Relaxed point defects in KNaNbTaO6 (P42mc)

Each is one defect in a periodic cell, named by the atoms that it adds and removes. Nearby atoms may have rearranged, and its site needn't be the most stable one. Unless it was free, the lattice is the bulk crystal's, which may come from another functional.

O in place of one K atom (K7Na8Nb8O49Ta8, charge +1), loosely relaxed in r2SCAN:
80
Lattice="-11.1939 0 0 0 -11.1939 0 -5.5969 -5.5969 8.0474" pbc="T T T"
Na -8.332 -5.593 0
Na -2.851 -5.545 0.002
Na -8.304 -0.09 0.009
Na -2.787 -0.056 0.014
O -11.193 -8.398 0.982
O -1.581 -12.342 1.845
O -9.427 -10.157 1.849
O -3.9 -9.963 1.84
O -12.036 -9.209 1.845
O -10.351 -7.57 1.832
O -7.28 -6.826 1.838
O -1.762 -6.634 1.848
O -9.607 -4.464 1.842
O -4.303 -1.514 1.844
O -7.145 -12.462 1.88
O -4.046 -4.331 1.89
O -6.88 -4.078 1.867
Nb -11.07 -11.28 2.037
Ta -8.322 -8.518 2.006
Ta -2.859 -8.289 2.007
Nb -11.314 -5.526 2.04
Ta -8.367 -2.858 2.034
Ta -2.816 -2.765 2.037
Nb -5.548 -11.228 2.056
O -6.751 -9.572 2.101
O -4.431 -7.213 2.079
Nb -5.636 -5.592 2.06
O -12.385 -3.931 2.118
O -10 -1.664 2.099
O -2.893 -13.916 3.928
O -5.532 -11.271 3.927
O -11.266 -11.04 3.898
O -13.875 -8.44 3.902
O -8.538 -8.334 3.896
O -11.132 -5.741 3.904
O -5.665 -5.53 3.927
O -8.328 -2.858 3.927
K -13.983 -11.188 4.044
K -8.348 -11.235 4.036
K -8.4 -5.609 4.045
K -2.83 -5.577 4.044
Na -11.178 -14.009 4.249
Na -11.178 -8.408 4.204
Na -5.581 -8.427 4.243
Na -5.592 -14.008 4.264
O -12.581 -12.621 5.919
O -9.785 -12.592 5.857
O -6.985 -12.614 5.893
O -7.007 -9.788 5.852
O -9.833 -9.742 5.917
O -4.252 -9.73 5.903
O -12.594 -7.01 5.943
O -6.985 -7.019 5.923
O -4.198 -6.977 5.889
O -12.617 -4.181 5.856
O -9.842 -4.132 5.909
O -4.25 -4.131 5.878
Ta -8.357 -8.422 6.046
O -7.059 -4.236 6.02
Ta -13.995 -14.019 6.087
Ta -8.348 -14.012 6.089
O -15.331 -12.535 6.052
Nb -5.574 -11.255 6.124
Nb -11.166 -11.222 6.069
O -12.645 -9.813 6.057
Ta -13.987 -8.415 6.054
O -9.762 -6.961 6.071
Nb -11.172 -5.615 6.081
Nb -5.572 -5.58 6.12
O -11.301 -16.708 7.973
O -13.935 -14.07 7.986
K -11.19 -13.994 7.987
O -8.455 -13.912 7.983
O -11.117 -11.244 7.965
O -5.689 -11.113 7.992
O -8.337 -8.481 7.967
K -11.184 -8.411 7.989
K -5.598 -8.396 7.988
O -14.061 -8.318 7.974
O -16.747 -5.638 7.997

O in place of one K atom (K7Na8Nb8O49Ta8, charge -1), loosely relaxed in r2SCAN:
80
Lattice="-11.1939 0 0 0 -11.1939 0 -5.5969 -5.5969 8.0474" pbc="T T T"
K -5.604 -8.378 0.002
K -11.185 -2.797 0.006
Na -8.286 -11.216 0.13
Na -2.795 -5.516 0.131
Na -8.403 -5.643 0.194
O -1.794 -10.177 1.694
O -12.005 -9.086 1.73
O -9.52 -9.998 1.815
O -1.65 -6.693 1.826
O -6.994 -4.154 1.814
O -7.082 -1.319 1.845
O -9.895 -7.097 1.93
O -7.087 -6.91 1.909
O -4.146 -4.226 1.854
O -4.16 -1.352 1.851
Nb -11.104 -11.161 2.041
O -6.914 -9.688 2.017
O -4.235 -9.723 2.04
Ta -8.393 -8.417 2.012
Ta -2.752 -8.338 2.007
Nb -11.202 -5.645 2.045
O -9.734 -4.24 1.951
O -12.532 -4.094 2.018
Ta -8.36 -2.803 2.05
O -1.377 -1.419 1.976
Nb -5.545 -11.161 2.077
O -4.27 -7.052 2.085
Nb -5.571 -5.582 2.078
Ta -2.738 -2.774 2.051
O -9.884 -1.469 2.113
O -11.264 -10.929 3.908
O -13.807 -8.415 3.908
O -8.475 -8.372 3.943
O -5.597 -11.316 3.963
K -13.992 -11.191 4.037
K -8.349 -11.2 4.001
O -11.212 -5.665 3.953
K -8.399 -5.597 4.012
K -2.796 -5.563 4.009
O -5.663 -5.43 3.953
O -8.25 -2.822 3.954
O -2.916 -2.761 3.956
Na -5.538 -8.426 4.098
Na -11.162 -2.838 4.072
Na -5.555 -13.97 4.227
Na -11.169 -8.384 4.205
O -9.766 -12.549 5.834
O -4.282 -9.685 5.838
O -4.181 -6.951 5.842
O -4.268 -15.295 5.927
O -12.537 -12.645 5.853
O -7.042 -9.819 5.929
O -9.864 -9.7 5.929
O -6.958 -7.034 5.9
O -12.663 -4.21 5.935
O -9.877 -4.083 5.865
O -6.974 -12.621 5.97
O -15.314 -12.508 6.023
Ta -8.35 -8.414 6.034
O -12.573 -7.022 5.962
O -9.744 -6.927 6.025
Ta -13.985 -13.995 6.079
Ta -8.354 -14.004 6.094
Nb -11.159 -11.214 6.071
Nb -5.563 -11.235 6.118
O -12.682 -9.831 6.084
Ta -13.986 -8.409 6.066
Nb -11.17 -5.59 6.076
Nb -5.556 -5.575 6.112
O -7.109 -4.267 6.09
O -11.204 -16.707 7.972
O -13.923 -13.954 7.977
O -8.528 -13.901 7.987
O -11.121 -11.247 7.956
O -5.577 -11.084 7.987
K -11.169 -8.38 8.027
O -8.357 -8.395 7.96
O -14.092 -8.301 7.965
Na -8.407 -5.78 7.976
O -16.724 -5.687 7.986

O in place of one K atom (K7Na8Nb8O49Ta8, charge -3), loosely relaxed in r2SCAN:
80
Lattice="-11.1939 0 0 0 -11.1939 0 -5.5969 -5.5969 8.0474" pbc="T T T"
Na -2.777 -11.237 0.081
Na -8.226 -5.409 0.399
O -1.598 -6.872 1.847
O -1.56 -12.495 1.919
O -9.694 -9.941 1.918
O -7.143 -6.919 1.92
O -4.168 -4.276 1.928
O -7.147 -1.313 1.868
O -4.124 -9.89 1.979
O -12.539 -9.73 1.965
O -6.94 -9.723 2.006
Ta -8.416 -8.431 2.019
Ta -2.738 -8.425 2.024
O -9.899 -7.113 1.972
O -4.318 -7.122 2.004
Nb -11.197 -5.675 2.031
O -9.75 -4.288 1.975
O -12.564 -4.128 1.98
O -6.978 -4.128 1.977
O -9.927 -1.529 2.002
Nb -11.171 -11.2 2.062
Nb -5.584 -11.212 2.121
Nb -5.562 -5.668 2.084
Ta -8.411 -2.803 2.061
Ta -2.777 -2.821 2.08
O -4.328 -1.52 2.053
Na -5.78 -3.018 3.766
O -13.923 -8.376 3.949
O -11.271 -5.671 3.948
O -8.336 -13.956 3.977
K -13.963 -11.191 4.008
O -11.212 -11.161 3.961
O -5.642 -11.2 4.012
O -8.438 -8.421 3.956
O -5.623 -5.546 3.975
O -13.962 -2.818 3.994
K -8.373 -11.193 4.087
K -13.991 -5.597 4.063
K -8.423 -5.628 4.062
Na -11.308 -14.09 4.309
Na -5.698 -8.553 4.337
Na -11.171 -8.371 4.355
O -4.821 -13.282 5.47
O -12.505 -12.74 5.836
O -4.306 -9.741 5.807
O -12.627 -9.801 5.948
O -9.886 -7.062 5.942
O -4.295 -7.085 5.923
O -9.793 -4.194 5.915
O -9.816 -12.637 5.982
O -9.832 -9.825 5.99
O -7.024 -9.768 6.018
O -7.067 -6.974 5.981
O -12.599 -4.181 6.012
O -6.963 -4.155 5.954
Ta -8.318 -13.98 6.116
Ta -14.212 -13.795 6.125
O -7.137 -12.486 6.143
Nb -5.331 -11.476 6.149
Nb -11.215 -11.264 6.096
Ta -14.039 -8.447 6.061
Ta -8.366 -8.433 6.087
O -12.691 -7.003 6.051
Nb -11.239 -5.552 6.11
Nb -5.549 -5.56 6.142
O -15.242 -4.376 6.113
O -14.676 -11.946 6.72
Na -8.118 -11.139 7.947
Na -13.91 -16.586 8.007
O -13.992 -14.131 8.024
O -8.488 -14.094 8.018
K -11.226 -14.021 8.035
O -11.299 -11.226 8.003
O -5.683 -11.164 8.014
O -14.077 -8.497 7.993
K -11.21 -8.402 8.028
O -8.45 -8.373 8.029
K -5.625 -8.446 8.021
O -5.666 -5.666 8.023
O -11.155 -5.59 8.029

O in place of one K atom (K7Na8Nb8O49Ta8, charge -2, atomic moments summing to 0.8 μB), loosely relaxed in r2SCAN:
80
Lattice="-11.1939 0 0 0 -11.1939 0 -5.5969 -5.5969 8.0474" pbc="T T T"
Na -8.328 -11.014 0.011
Na -2.773 -11.233 0.129
Na -8.148 -5.32 0.433
O -1.541 -12.516 1.911
O -9.715 -9.921 1.924
O -1.381 -9.763 1.907
O -6.972 -9.734 1.937
O -7.146 -6.914 1.912
O -1.58 -6.896 1.88
O -4.167 -4.278 1.915
O -1.378 -4.154 1.927
O -7.143 -1.314 1.869
O -4.144 -9.877 1.95
Ta -8.415 -8.426 2.033
Ta -2.746 -8.431 2.026
O -9.907 -7.116 2.016
O -4.314 -7.116 2.025
Nb -11.193 -5.675 2.047
O -9.744 -4.288 1.961
O -6.963 -4.113 1.988
O -9.92 -1.521 2.037
Nb -11.174 -11.196 2.065
Nb -5.591 -11.214 2.114
Nb -5.561 -5.665 2.093
Ta -8.41 -2.797 2.075
Ta -2.77 -2.835 2.068
O -4.319 -1.512 2.079
Na -5.769 -3.015 3.79
K -2.783 -11.203 3.978
O -11.235 -11.122 3.961
O -5.692 -11.124 3.991
O -13.931 -8.413 3.953
O -8.413 -8.437 3.962
K -13.994 -5.618 4.047
O -11.28 -5.628 3.957
O -5.634 -5.541 3.98
O -13.915 -2.877 3.972
O -8.33 -2.78 3.987
K -8.394 -11.197 4.065
K -8.42 -5.628 4.052
Na -11.318 -14.06 4.283
Na -5.633 -8.56 4.311
Na -11.158 -8.384 4.291
O -4.689 -13.124 5.364
O -12.615 -12.661 5.832
O -9.883 -12.683 5.932
O -4.228 -9.867 5.853
O -9.912 -7.089 5.914
O -4.332 -7.148 5.892
O -9.776 -4.217 5.927
O -12.593 -15.344 6.028
O -6.953 -15.336 5.989
O -9.8 -9.854 6
O -12.6 -9.774 5.969
O -6.984 -9.758 6.027
O -7.088 -6.954 5.983
Ta -8.338 -13.992 6.112
Ta -14.167 -13.862 6.094
O -7.163 -12.473 6.096
Nb -5.416 -11.438 6.146
Nb -11.196 -11.238 6.096
Ta -14.009 -8.423 6.07
Ta -8.352 -8.433 6.086
O -12.719 -6.978 6.05
Nb -11.22 -5.557 6.108
Nb -5.562 -5.581 6.138
O -15.253 -4.373 6.061
O -14.718 -12.026 6.967
O -14.042 -14.115 8.011
K -11.234 -14.008 8.039
O -8.502 -14.027 8.009
O -11.282 -11.232 7.998
Na -8.162 -11.186 8.024
O -5.699 -11.213 8.012
O -14.074 -8.47 7.995
K -5.609 -8.453 8.039
K -11.199 -8.395 8.042
O -8.456 -8.358 8.012
O -5.61 -5.686 8.012
O -11.144 -5.607 8.012

O in place of one Na atom (K8Na7Nb8O49Ta8, charge +1), loosely relaxed in r2SCAN:
80
Lattice="-11.1939 0 0 0 -11.1939 0 -5.5969 -5.5969 8.0474" pbc="T T T"
K -11.184 -8.403 0.045
K -5.636 -8.404 0.009
K -0.036 -2.806 0.028
Na -2.745 -11.242 0.271
Na -8.381 -11.14 0.256
Na -8.389 -5.68 0.259
Na -2.738 -5.589 0.251
O -4.196 -9.804 1.796
O -4.187 -6.964 1.757
O -9.784 -4.208 1.837
O -9.788 -1.377 1.819
O -9.774 -9.815 1.876
O -9.779 -6.971 1.902
O -7.037 -6.981 1.929
O -4.192 -4.194 1.872
O -1.411 -4.188 1.95
O -4.199 -1.393 1.916
O -1.429 -1.38 1.939
O -7.016 -9.77 1.955
O -1.451 -9.791 2.039
O -1.465 -6.969 1.97
Ta -2.781 -2.822 2.037
O -7.043 -1.382 1.973
Nb -11.18 -11.196 2.105
Nb -5.592 -11.219 2.066
Ta -8.411 -8.419 2.074
Ta -2.814 -8.421 2.083
Nb -11.19 -5.649 2.098
Nb -5.585 -5.628 2.062
O -6.999 -4.153 2.083
Ta -8.411 -2.826 2.069
O -5.524 -5.678 3.944
O -8.599 -13.952 3.97
O -11.121 -11.318 3.985
K -8.386 -11.186 4.006
K -2.802 -11.21 4.011
O -5.562 -11.116 3.952
Na -5.745 -8.471 4.049
O -8.39 -8.391 3.977
O -3.142 -8.347 3.967
K -8.39 -5.627 3.992
K -2.802 -5.59 3.998
O -11.162 -5.472 3.976
Na -11.222 -2.818 4.044
O -2.827 -2.798 3.952
Na -5.489 -2.846 4.085
O -11.74 -8.415 5.002
O -12.438 -9.519 5.634
O -12.389 -7.28 5.662
O -6.968 -12.661 5.84
O -7.056 -4.222 5.838
O -12.59 -12.594 5.911
O -6.966 -9.783 5.944
O -6.873 -7.082 5.886
O -4.293 -4.108 5.908
O -9.866 -15.286 5.996
O -4.188 -12.579 5.977
O -15.352 -9.817 6.047
O -9.745 -9.817 6.047
O -12.688 -4.293 5.971
Ta -13.992 -14.02 6.072
Ta -8.345 -14.006 6.081
O -9.738 -12.563 6.142
Nb -11.099 -11.27 6.095
Nb -5.622 -11.257 6.102
Ta -14.187 -8.375 6.081
Ta -8.383 -8.416 6.066
O -9.666 -6.877 6.066
Nb -5.645 -5.57 6.102
Nb -11.08 -5.54 6.078
O -15.224 -6.83 6.16
O -11.459 -11.088 7.936
O -13.89 -8.448 7.945
O -11.367 -5.644 7.939
O -5.753 -16.724 7.972
O -13.995 -13.985 7.974
O -8.302 -14.036 7.963
O -5.714 -11.23 7.976
K -11.188 -8.392 8.045
O -8.354 -8.37 7.977

O in place of one Na atom (K8Na7Nb8O49Ta8, charge -1), loosely relaxed in r2SCAN:
80
Lattice="-11.1939 0 0 0 -11.1939 0 -5.5969 -5.5969 8.0474" pbc="T T T"
K -5.571 -2.81 0.037
Na -8.324 -11.224 0.144
Na -8.35 -5.638 0.127
Na -2.71 -11.243 0.164
Na -2.812 -5.625 0.158
O -4.157 -9.824 1.832
O -9.756 -4.225 1.843
O -9.742 -9.835 1.863
O -6.989 -9.763 1.89
O -1.415 -9.787 1.913
O -9.792 -7.002 1.92
O -7.056 -6.953 1.886
O -4.215 -7.024 1.933
O -1.47 -6.948 1.919
O -6.986 -4.161 1.92
O -4.16 -4.229 1.882
O -1.388 -4.177 1.919
O -9.822 -1.424 1.923
O -1.458 -1.362 1.89
O -7.06 -1.345 1.897
Ta -8.377 -8.423 2.043
Nb -5.576 -5.632 2.048
Ta -8.39 -2.828 2.02
Ta -2.759 -2.827 2.024
O -4.224 -1.431 1.957
Nb -11.165 -11.195 2.076
Nb -5.575 -11.219 2.051
Ta -2.779 -8.433 2.053
Nb -11.173 -5.655 2.081
O -5.6 -11.12 3.936
O -8.34 -8.407 3.946
O -2.949 -8.429 3.947
O -5.608 -5.578 3.941
O -8.436 -2.804 3.925
O -2.823 -2.823 3.937
O -11.205 -11.233 3.954
K -8.397 -11.191 4.008
K -2.797 -11.244 3.984
K -8.361 -5.605 3.994
K -2.825 -5.579 3.954
O -11.18 -5.493 3.96
Na -5.538 -14.091 4.194
Na -11.127 -13.943 4.175
Na -5.598 -8.435 4.223
O -12.079 -7.964 5.652
O -6.906 -12.674 5.839
O -9.869 -15.258 5.918
O -12.459 -12.783 5.86
O -4.296 -9.721 5.932
O -6.95 -7.077 5.907
O -12.814 -6.701 5.938
O -4.252 -4.149 5.916
O -15.324 -12.548 5.957
O -9.713 -12.53 5.969
O -7.071 -9.851 5.987
O -9.895 -9.715 5.953
Ta -13.973 -8.465 6.035
Ta -8.409 -8.436 6.046
O -4.214 -7.017 5.963
O -9.632 -6.856 6.025
O -12.644 -4.248 6.008
O -7.069 -4.236 5.96
Ta -13.947 -14.034 6.059
Ta -8.343 -13.949 6.06
Nb -11.233 -11.193 6.083
Nb -5.555 -11.208 6.09
O -12.901 -10.178 6.136
Nb -5.583 -5.65 6.089
Nb -11.056 -5.546 6.069
O -13.964 -8.337 7.941
K -16.774 -14.013 8.034
O -14.003 -13.957 7.968
K -11.178 -13.993 8.029
O -8.371 -13.935 7.963
O -11.178 -11.223 7.982
O -5.636 -11.222 7.971
O -8.407 -8.39 7.97
K -5.599 -8.413 8.032
O -11.177 -5.613 7.957
O -5.633 -5.597 7.977

O in place of one Na atom (K8Na7Nb8O49Ta8, charge -3), loosely relaxed in r2SCAN:
80
Lattice="-11.1939 0 0 0 -11.1939 0 -5.5969 -5.5969 8.0474" pbc="T T T"
Na -2.706 -11.116 0.043
K -5.55 -2.754 0.025
Na -8.586 -5.785 0.377
O -1.492 -6.888 1.829
O -1.475 -1.298 1.848
O -9.729 -9.817 1.885
O -4.148 -9.802 1.914
O -6.963 -9.711 1.881
O -1.386 -9.743 1.928
O -4.231 -7.022 1.936
O -7.075 -6.908 1.867
O -9.731 -4.22 1.914
O -4.12 -4.207 1.9
O -6.947 -4.112 1.917
O -1.337 -4.12 1.886
O -9.831 -1.418 1.947
O -7.07 -1.291 1.852
Nb -5.58 -11.204 2.04
Ta -2.775 -8.404 2.045
O -9.812 -7.003 1.962
Nb -5.578 -5.606 1.995
Ta -8.383 -2.804 1.974
Ta -2.75 -2.814 2.006
O -4.231 -1.423 1.98
Nb -11.175 -11.192 2.072
Ta -8.378 -8.426 2.05
Nb -11.199 -5.632 2.082
O -5.654 -11.157 3.928
O -8.316 -8.393 3.95
O -2.872 -8.364 3.942
O -5.596 -5.566 3.913
O -8.351 -2.751 3.915
O -2.745 -2.795 3.917
O -11.203 -11.292 3.955
K -8.415 -11.192 4.038
K -2.818 -11.218 3.952
K -13.991 -5.615 4.031
K -8.375 -5.576 4.029
O -11.248 -5.534 3.954
Na -5.641 -14.064 4.279
Na -11.105 -13.83 4.306
Na -5.468 -8.319 4.27
O -11.978 -9.165 5.32
O -12.513 -12.652 5.836
O -4.262 -9.674 5.785
O -4.196 -12.588 5.853
O -7.011 -6.972 5.945
O -4.2 -6.99 5.945
O -9.786 -4.183 5.899
O -6.97 -4.134 5.934
O -4.17 -4.147 5.91
O -12.576 -15.343 5.983
Ta -13.942 -13.969 6.04
Ta -8.435 -13.939 6.043
O -9.795 -12.603 5.96
O -6.991 -12.543 5.982
O -6.953 -9.731 5.984
Ta -13.766 -8.62 6.037
Ta -8.415 -8.429 6.047
O -9.805 -7.012 5.956
Nb -5.544 -11.158 6.071
Nb -11.441 -10.948 6.056
O -9.656 -9.881 6.07
O -12.703 -6.869 6.115
Nb -11.195 -5.642 6.077
Nb -5.547 -5.638 6.067
O -13.258 -10.413 6.769
Na -8.645 -11.261 7.919
O -8.407 -14.003 7.977
K -5.599 -13.991 8.002
O -14.016 -13.888 7.955
K -11.181 -13.949 7.983
O -16.649 -11.164 7.962
O -11.054 -11.14 7.968
K -16.744 -8.381 7.993
O -13.998 -8.26 7.975
O -8.398 -8.315 7.975
Na -14.014 -5.802 7.977
O -11.103 -5.555 7.98
O -5.577 -5.56 7.98

O in place of one Na atom (K8Na7Nb8O49Ta8, charge -2, atomic moments summing to 0.9 μB), loosely relaxed in r2SCAN:
80
Lattice="-11.1939 0 0 0 -11.1939 0 -5.5969 -5.5969 8.0474" pbc="T T T"
Na -2.739 -11.161 0.091
Na -8.537 -5.742 0.328
O -1.492 -6.88 1.832
O -1.481 -12.486 1.861
O -9.711 -9.827 1.856
O -4.133 -9.809 1.905
O -6.954 -9.713 1.873
O -4.231 -7.015 1.913
O -7.067 -6.905 1.867
O -9.727 -4.219 1.896
O -4.135 -4.205 1.896
O -6.955 -4.124 1.902
O -1.349 -4.115 1.879
O -9.827 -1.427 1.921
O -7.065 -1.302 1.858
Nb -5.576 -11.202 2.049
O -12.561 -9.724 1.982
Ta -8.375 -8.419 2.043
O -9.815 -7.004 1.98
Nb -5.572 -5.607 2.032
Ta -8.386 -2.8 1.997
Ta -2.759 -2.806 2.012
O -4.235 -1.426 1.985
Nb -11.165 -11.191 2.078
Ta -2.77 -8.398 2.054
Nb -11.194 -5.623 2.079
O -11.141 -11.315 3.944
O -5.642 -11.142 3.935
O -8.295 -8.401 3.946
O -2.909 -8.315 3.94
O -5.591 -5.578 3.93
O -8.369 -2.758 3.923
O -2.753 -2.795 3.928
K -8.393 -11.192 4.023
K -2.778 -11.177 3.995
K -8.384 -5.585 4.019
K -2.799 -5.587 4.025
O -11.248 -5.476 3.953
Na -5.618 -14.03 4.232
Na -11.133 -13.931 4.248
Na -5.524 -8.369 4.211
O -12.126 -9.315 5.326
O -12.469 -12.691 5.84
O -4.314 -9.627 5.815
O -4.152 -12.542 5.875
O -9.79 -6.995 5.927
O -6.984 -6.995 5.933
O -6.987 -4.158 5.919
O -9.81 -4.149 5.9
O -4.206 -4.116 5.912
O -12.62 -15.382 6.029
O -9.77 -12.573 5.981
O -6.967 -12.573 5.963
O -9.693 -9.854 6.017
O -6.996 -9.77 6.017
Ta -8.405 -8.42 6.043
O -4.164 -6.966 5.981
O -12.672 -6.905 6.044
Ta -13.95 -13.976 6.05
Ta -8.421 -13.955 6.056
Nb -5.556 -11.17 6.081
Nb -11.315 -11.078 6.069
Ta -13.89 -8.501 6.052
Nb -11.188 -5.634 6.073
Nb -5.561 -5.619 6.085
O -13.198 -10.334 6.644
O -5.619 -16.741 7.978
K -11.174 -13.976 8.003
O -8.387 -14.014 7.975
K -5.595 -13.986 8.021
O -14.014 -13.861 7.959
O -16.666 -11.169 7.969
O -11.065 -11.17 7.957
Na -8.545 -11.246 7.998
K -11.175 -8.378 8.035
K -5.58 -8.373 8.007
O -14.017 -8.26 7.966
O -8.419 -8.308 7.968
Na -13.974 -5.74 8.046
O -11.108 -5.582 7.972

O in place of one Ta atom (K8Na8Nb8O49Ta7, charge -1), loosely relaxed in r2SCAN:
80
Lattice="-11.1939 0 0 0 -11.1939 0 -5.5969 -5.5969 8.0474" pbc="T T T"
K -11.086 -8.471 0.035
K -11.149 -2.828 0.013
Na -8.348 -10.962 0.075
K -5.688 -8.348 0.083
Na -2.858 -5.734 0.137
Na -2.647 -11.115 0.166
Na -8.538 -6.194 0.266
O -3.977 -4.296 1.745
O -7.267 -12.277 1.834
O -9.686 -10.144 1.764
O -4.324 -1.501 1.774
O -1.624 -12.458 1.912
O -1.4 -9.71 1.915
O -9.991 -7.085 1.898
O -1.576 -6.867 1.871
O -7.069 -6.652 1.877
O -9.577 -4.339 1.879
Nb -5.53 -11.344 2.021
Nb -11.156 -11.216 2.047
O -4.26 -9.824 1.952
Ta -2.809 -8.383 2.033
O -4.288 -7.055 2
Nb -5.611 -5.563 2.044
O -6.763 -3.856 2.032
Ta -8.392 -2.809 2.03
Nb -11.116 -5.703 2.057
Ta -2.709 -2.872 2.078
O -10.023 -1.645 2.117
O -12.406 -3.982 2.171
O -8.104 -8.663 2.619
O -6.94 -9.276 2.738
O -8.673 -8.396 3.792
O -5.591 -11.372 3.926
O -3.079 -2.739 3.92
K -8.418 -11.222 4.011
K -2.797 -11.182 4.011
O -11.222 -11.047 3.956
Na -11.192 -8.415 4.035
O -2.798 -8.388 3.954
O -11.145 -5.706 3.985
K -8.384 -5.644 3.966
K -2.794 -5.613 3.983
O -5.56 -5.461 3.964
O -8.369 -2.787 3.97
Na -11.092 -2.894 4.07
Na -5.607 -14.087 4.169
Na -5.36 -8.316 4.203
O -6.941 -7.126 5.713
O -12.518 -12.639 5.833
O -12.605 -4.211 5.754
O -7.069 -9.842 5.875
O -4.286 -9.701 5.881
O -9.836 -9.647 5.855
O -12.557 -7.043 5.933
O -4.167 -6.973 5.941
O -9.878 -4.099 5.89
Ta -13.952 -14.024 6.027
O -6.942 -12.677 5.971
O -9.728 -12.522 5.957
Nb -11.18 -11.213 6.04
O -12.655 -9.811 5.996
Nb -5.575 -5.622 6.049
O -7.09 -4.27 6.012
O -4.271 -4.164 5.975
Ta -8.382 -14.018 6.06
O -15.317 -12.51 6.094
Nb -5.573 -11.219 6.09
Ta -13.966 -8.416 6.083
O -9.692 -6.92 6.082
Nb -11.181 -5.592 6.053
Ta -8.339 -8.42 6.16
O -13.879 -14.112 7.825
O -11.152 -11.148 7.931
O -5.728 -5.712 7.949
O -11.364 -16.644 7.979
O -8.466 -13.995 7.983
O -5.707 -11.111 7.976
K -11.19 -8.424 7.957
O -8.266 -8.413 7.989
O -14.014 -8.329 7.993

O in place of one Ta atom (K8Na8Nb8O49Ta7, charge -3), loosely relaxed in r2SCAN:
80
Lattice="-11.1939 0 0 0 -11.1939 0 -5.5969 -5.5969 8.0474" pbc="T T T"
Na -2.708 -11.033 0.049
K -11.131 -8.452 0.05
K -5.778 -8.361 0.116
Na -2.837 -5.586 0.147
Na -8.74 -6.185 0.184
Na -8.358 -10.669 0.455
O -7.114 -6.463 1.561
O -1.738 -1.199 1.664
O -7.275 -12.345 1.824
O -9.911 -10.034 1.93
O -4.201 -9.852 1.929
O -1.609 -6.825 1.861
O -9.589 -4.35 1.864
O -4.034 -4.246 1.929
Nb -11.202 -11.29 2.05
O -1.419 -9.697 1.962
Ta -2.799 -8.381 2.035
O -10.037 -7.084 2.047
O -4.332 -7.095 1.999
Nb -5.618 -5.585 2.021
O -12.455 -3.985 1.96
Ta -8.376 -2.827 2.026
Ta -2.746 -2.817 2.019
O -10.03 -1.66 2.042
O -4.423 -1.532 2.027
Nb -5.6 -11.243 2.074
Nb -11.137 -5.661 2.07
O -6.756 -3.836 2.107
O -7.086 -9.693 2.242
O -7.098 -8.628 3.203
Na -10.662 -8.617 3.611
O -2.743 -13.89 3.917
O -8.323 -8.624 3.944
K -8.369 -5.788 3.888
O -11.341 -11.318 3.971
K -8.439 -11.233 3.987
O -5.656 -11.241 3.98
K -2.819 -11.175 3.999
O -2.842 -8.374 3.963
O -5.666 -5.668 3.96
K -2.793 -5.579 3.987
O -11.218 -5.507 3.99
O -8.447 -2.806 3.969
Na -5.524 -2.818 4.032
Na -11.142 -2.861 4.105
Na -5.2 -8.186 4.208
O -9.957 -9.603 5.694
O -4.367 -4.076 5.771
O -9.926 -15.268 5.935
O -6.909 -12.749 5.938
O -4.34 -9.661 5.887
O -6.924 -7.177 5.893
O -12.535 -7.074 5.926
O -12.676 -4.253 5.919
Ta -13.982 -14 6.03
Ta -8.395 -14.019 6.048
O -12.54 -12.631 6.048
O -15.33 -12.499 5.952
O -9.718 -12.521 5.952
O -12.715 -9.869 6.031
O -15.324 -6.932 5.965
O -9.696 -6.895 6.005
Nb -5.57 -5.601 6.036
O -7.172 -4.344 6.017
Nb -11.165 -11.19 6.057
Nb -5.598 -11.204 6.072
O -7.176 -9.971 6.099
Ta -13.948 -8.414 6.084
Ta -8.386 -8.435 6.076
Nb -11.195 -5.597 6.065
O -14.092 -14.086 7.828
O -10.914 -11.046 7.924
O -5.62 -5.624 7.928
O -11.281 -16.713 8
O -8.454 -13.991 7.981
O -5.566 -11.213 7.981
O -8.482 -8.488 7.954
O -14.01 -8.383 7.992
K -11.194 -8.366 8.006
K -5.588 -8.415 8.002

O in place of one Ta atom (K8Na8Nb8O49Ta7, charge -5), loosely relaxed in r2SCAN:
80
Lattice="-11.1939 0 0 0 -11.1939 0 -5.5969 -5.5969 8.0474" pbc="T T T"
K -11.046 -8.436 0.023
K -5.675 -8.377 0.04
Na -2.78 -5.542 0.014
Na -2.781 -0.184 0.147
Na -8.072 -10.57 0.301
Na -8.413 -6.24 0.445
O -3.971 -4.359 1.649
O -9.676 -10.168 1.689
O -4.231 -1.503 1.727
O -3.977 -9.958 1.842
O -1.572 -6.841 1.843
O -9.57 -4.36 1.807
O -7.165 -1.27 1.806
O -10.009 -7.058 1.92
O -4.278 -7.117 1.936
Ta -2.78 -2.815 1.935
O -1.53 -12.481 1.978
Nb -5.615 -11.205 2.048
Ta -2.827 -8.397 1.976
Nb -11.149 -5.662 2.019
Ta -8.418 -2.794 1.981
Nb -11.141 -11.132 2.074
O -6.679 -9.733 2.105
O -12.436 -9.594 2.063
O -6.97 -6.798 2.062
Nb -5.643 -5.575 2.059
O -12.409 -3.984 2.106
O -6.804 -3.954 2.089
O -9.969 -1.644 2.055
Na -5.973 -8.27 3.69
Na -11.439 -8.242 3.823
K -8.36 -11.18 3.894
O -2.816 -8.346 3.931
K -2.806 -5.569 3.937
O -3.068 -2.797 3.868
O -5.509 -11.451 3.951
K -2.775 -11.203 3.966
O -11.073 -11.082 4.015
O -8.212 -8.072 4.025
O -11.146 -5.655 3.965
K -8.401 -5.57 3.965
O -5.476 -5.496 3.987
O -8.412 -2.774 3.95
Na -11.238 -2.75 3.953
Na -5.561 -14.043 4.139
O -9.39 -8.876 4.275
O -12.45 -12.734 5.676
O -7.049 -9.866 5.815
O -4.264 -9.682 5.848
O -12.466 -7.122 5.848
O -12.653 -4.279 5.826
O -6.908 -12.689 5.928
O -12.625 -9.813 5.892
O -6.832 -7.116 5.88
O -7.066 -4.246 5.921
O -9.86 -4.111 5.89
O -4.274 -15.302 5.977
Ta -13.975 -13.992 5.96
Ta -8.386 -13.976 6.019
Nb -5.567 -11.173 6.034
Ta -13.992 -8.363 6.018
Ta -8.437 -8.445 5.988
Nb -11.18 -5.589 6.036
O -9.719 -12.564 6.055
O -15.279 -12.467 6.056
Nb -11.216 -11.181 6.087
O -15.246 -6.885 6.051
Nb -5.621 -5.623 6.079
O -9.653 -6.887 6.167
O -9.756 -9.92 6.451
O -13.856 -13.954 7.769
O -5.714 -11.106 7.933
O -13.966 -8.425 7.948
O -8.19 -8.358 7.949
O -11.321 -5.522 7.933
O -8.355 -14.035 7.964
O -11.536 -11.269 7.972
K -16.767 -8.382 8.023
K -11.219 -8.395 8.017
O -5.815 -5.616 7.975
